Relaxed crystal structures

LiMg2Bi2 (P-3m1), relaxed in r2SCAN+rVV10:
{"group": "P-3m1", "cell": {"a": 4.747, "c": 6.968}, "sites": [["Li", "1a", 0, 0, 0], ["Mg", "2d", "1/3", "2/3", 0.6457], ["Bi", "2d", "1/3", "2/3", 0.2157]]}

NaMg2Bi2 (P-3m1), relaxed in r2SCAN+rVV10:
{"group": "P-3m1", "cell": {"a": 4.778, "c": 7.53}, "sites": [["Na", "1a", 0, 0, 0], ["Mg", "2d", "1/3", "2/3", 0.6342], ["Bi", "2d", "1/3", "2/3", 0.2385]]}

NaMg2Bi2 (C2/m), relaxed in r2SCAN+rVV10:
{"group": "C2/m", "cell": {"a": 8.962, "b": 3.91, "c": 8.356, "beta": 95.07}, "sites": [["Na", "2a", 0, 0, 0], ["Mg", "4i", 0.365, 0, 0.6085], ["Bi", "4i", 0.3276, 0, 0.2474]]}

KZn2Bi2 (I4/mmm), relaxed in r2SCAN+rVV10:
{"group": "I4/mmm", "cell": {"a": 4.169, "c": 16.423}, "sites": [["K", "2a", 0, 0, 0], ["Zn", "4d", 0, 0.5, 0.25], ["Bi", "4e", 0, 0, 0.3624]]}

KMg2Bi2 (I4/mmm), relaxed in r2SCAN+rVV10:
{"group": "I4/mmm", "cell": {"a": 4.838, "c": 13.555}, "sites": [["K", "2a", 0, 0, 0], ["Mg", "4d", 0, 0.5, 0.25], ["Bi", "4e", 0, 0, 0.3748]]}

LiMg2Bi2 (C2/m), relaxed in r2SCAN+rVV10:
{"group": "C2/m", "cell": {"a": 8.945, "b": 3.854, "c": 7.83, "beta": 92.3}, "sites": [["Li", "2a", 0, 0, 0], ["Mg", "4i", 0.363, 0, 0.6145], ["Bi", "4i", 0.3365, 0, 0.229]]}

Na2MgBi2 (P4/nmm), relaxed in r2SCAN+rVV10:
{"group": "P4/nmm", "origin": 2, "cell": {"a": 4.82, "c": 12.498}, "sites": [["Mg", "2a", 0.75, 0.25, 0], ["Bi", "2c", 0.25, 0.25, 0.1349], ["Na", "4f", 0.75, 0.25, 0.3018], ["Bi", "2c", 0.25, 0.25, 0.5107]]}

NaBe2Bi2 (I4/mmm), relaxed in r2SCAN:
{"group": "I4/mmm", "cell": {"a": 3.865, "c": 15.647}, "sites": [["Na", "2a", 0, 0, 0], ["Be", "4d", 0, 0.5, 0.25], ["Bi", "4e", 0, 0, 0.3597]]}

NaZn2Bi2 (P-3m1), relaxed in r2SCAN+rVV10:
{"group": "P-3m1", "cell": {"a": 4.287, "c": 8.346}, "sites": [["Na", "1a", 0, 0, 0], ["Zn", "2d", "1/3", "2/3", 0.4099], ["Bi", "2d", "1/3", "2/3", 0.7405]]}

GaAl2Bi2 (I-4), relaxed in r2SCAN:
{"group": "I-4", "cell": {"a": 9.907, "c": 6.248}, "sites": [["Ga", "2a", 0, 0, 0], ["Ga", "2d", 0, 0.5, 0.75], ["Al", "8g", 0.1857, 0.4061, 0.9784], ["Bi", "8g", 0.1006, 0.2036, 0.2518]]}

KBe2Bi2 (I4/mmm), relaxed in r2SCAN:
{"group": "I4/mmm", "cell": {"a": 3.936, "c": 16.484}, "sites": [["K", "2a", 0, 0, 0], ["Be", "4d", 0, 0.5, 0.25], ["Bi", "4e", 0, 0, 0.3521]]}

Mg2AgBi2 (C2/m), relaxed in r2SCAN+rVV10:
{"group": "C2/m", "cell": {"a": 9.062, "b": 3.841, "c": 7.679, "beta": 92.87}, "sites": [["Ag", "2a", 0, 0, 0], ["Mg", "4i", 0.3665, 0, 0.6168], ["Bi", "4i", 0.3346, 0, 0.2203]]}

BaCu2Bi2 (I4/mmm), relaxed in r2SCAN+rVV10:
{"group": "I4/mmm", "cell": {"a": 4.683, "c": 11.826}, "sites": [["Ba", "2a", 0, 0, 0], ["Cu", "4d", 0, 0.5, 0.25], ["Bi", "4e", 0, 0, 0.3626]]}

NaMg2Bi2 (C2/m), relaxed in LDA:
{"group": "C2/m", "cell": {"a": 8.902, "b": 3.808, "c": 8.228, "beta": 95.76}, "sites": [["Na", "2a", 0, 0, 0], ["Mg", "4i", 0.3675, 0, 0.6076], ["Bi", "4i", 0.325, 0, 0.2438]]}
